Relaxed point defects in NiBiKO3 (P21/m)

Each is one defect in a periodic cell, named by the atoms that it adds and removes. Nearby atoms may have rearranged, and its site needn't be the most stable one. Unless it was free, the lattice is the bulk crystal's, which may come from another functional.

Bi in place of one Ni atom (Bi9K8Ni7O24, charge +1), loosely relaxed in r2SCAN+rVV10:
48
Lattice="-6.1488 0 -7.512 6.9662 -6.9725 -0.1362 -6.9662 -6.9725 0.1362" pbc="T T T"
Ni -6.159 -10.334 -7.475
Bi 0.271 -7.261 -7.507
O -3.426 -5.265 -7.512
Ni -9.747 -6.948 -7.415
O -7.037 -5.271 -7.43
O -7.074 -11.955 -7.338
O -10.557 -5.204 -7.307
O -1.927 -6.747 -5.872
O -2.122 -10.68 -5.819
O -5.659 -3.772 -5.768
O -2.262 -3.665 -5.769
O -5.669 -10.598 -5.69
O -5.66 -6.731 -5.747
O -9.222 -6.694 -5.64
O 1.29 -6.638 -5.491
Bi -4.036 -5.23 -5.458
K -3.868 -8.658 -5.369
Bi -7.527 -5.263 -5.36
Bi -0.552 -5.021 -5.361
K -3.988 -1.714 -5.363
Bi -4.025 -12.114 -5.338
K -7.456 -8.63 -5.253
K -0.482 -8.865 -4.932
K 1.312 -5.272 -2.285
Bi -2.227 -1.912 -2.294
K -2.201 -12.174 -2.244
K -2.272 -5.31 -2.159
Bi -5.573 -8.824 -2.147
Bi 1.349 -8.686 -2.145
K -5.762 -5.209 -2.094
Bi -2.167 -8.678 -2.025
O -7.503 -7.306 -1.927
O 3.082 -7.255 -1.887
O -3.911 -10.254 -1.753
O -0.501 -10.139 -1.771
O -0.462 -7.203 -1.8
O -0.537 -3.303 -1.839
O -4.124 -7.218 -1.682
O -3.981 -3.27 -1.714
O 4.416 -8.756 -0.252
O 0.979 -1.996 -0.207
O 0.89 -8.655 -0.085
Ni 3.576 -6.986 -0.112
Ni 0.002 -3.594 -0.06
Ni 3.468 -3.481 -0.07
O -2.739 -8.678 0.017
Ni 0.007 -6.96 -0.012
Ni -3.467 -3.51 0.062
